Relaxed crystal structures

NiPt5Sb (P4/mmm), relaxed in r2SCAN:
{"group": "P4/mmm", "cell": {"a": 3.874, "c": 7.697}, "sites": [["Ni", "1a", 0, 0, 0], ["Pt", "1c", 0.5, 0.5, 0], ["Pt", "4i", 0, 0.5, 0.2551], ["Sb", "1d", 0.5, 0.5, 0.5]]}

CoNi3Pt2 (P4/mmm), relaxed in r2SCAN:
{"group": "P4/mmm", "cell": {"a": 2.665, "c": 10.427}, "sites": [["Co", "1a", 0, 0, 0], ["Ni", "2h", 0.5, 0.5, 0.1487], ["Pt", "2g", 0, 0, 0.3265], ["Ni", "1d", 0.5, 0.5, 0.5]]}

Ni3PdPt2 (P4/mmm), relaxed in r2SCAN:
{"group": "P4/mmm", "cell": {"a": 2.705, "c": 10.696}, "sites": [["Pd", "1a", 0, 0, 0], ["Ni", "2h", 0.5, 0.5, 0.1668], ["Pt", "2g", 0, 0, 0.3322], ["Ni", "1d", 0.5, 0.5, 0.5]]}

NiPt2Cd (P4/mmm), relaxed in r2SCAN:
{"group": "P4/mmm", "cell": {"a": 3.968, "c": 3.831}, "sites": [["Ni", "1a", 0, 0, 0], ["Cd", "1c", 0.5, 0.5, 0], ["Pt", "2e", 0, 0.5, 0.5]]}

Pt2NiIn (P4/mmm), relaxed in r2SCAN:
{"group": "P4/mmm", "cell": {"a": 3.974, "c": 3.842}, "sites": [["Ni", "1a", 0, 0, 0], ["In", "1c", 0.5, 0.5, 0], ["Pt", "2e", 0, 0.5, 0.5]]}

NiPt5In2 (I4/mmm), relaxed in r2SCAN:
{"group": "I4/mmm", "cell": {"a": 5.656, "c": 7.869}, "sites": [["Ni", "2a", 0, 0, 0], ["Pt", "2b", 0, 0, 0.5], ["In", "4c", 0, 0.5, 0], ["Pt", "8f", 0.25, 0.25, 0.25]]}

Pt2NiIn (Cmcm), relaxed in r2SCAN:
{"group": "Cmcm", "cell": {"a": 5.649, "b": 9.67, "c": 4.483}, "sites": [["In", "4c", 0, 0.336, 0.25], ["Ni", "4c", 0, 0.8508, 0.25], ["Pt", "8g", 0.2434, 0.0905, 0.25]]}

Pt2NiIn (P4/mmm), relaxed in r2SCAN:
{"group": "P4/mmm", "cell": {"a": 3.947, "c": 7.764}, "sites": [["Ni", "2f", 0, 0.5, 0], ["Pt", "2g", 0, 0, 0.2289], ["In", "2h", 0.5, 0.5, 0.2388], ["Pt", "2e", 0, 0.5, 0.5]]}

Pt2NiIn (I4/mmm), relaxed in r2SCAN:
{"group": "I4/mmm", "cell": {"a": 4.023, "c": 7.545}, "sites": [["In", "2a", 0, 0, 0], ["Ni", "2b", 0, 0, 0.5], ["Pt", "4d", 0, 0.5, 0.25]]}
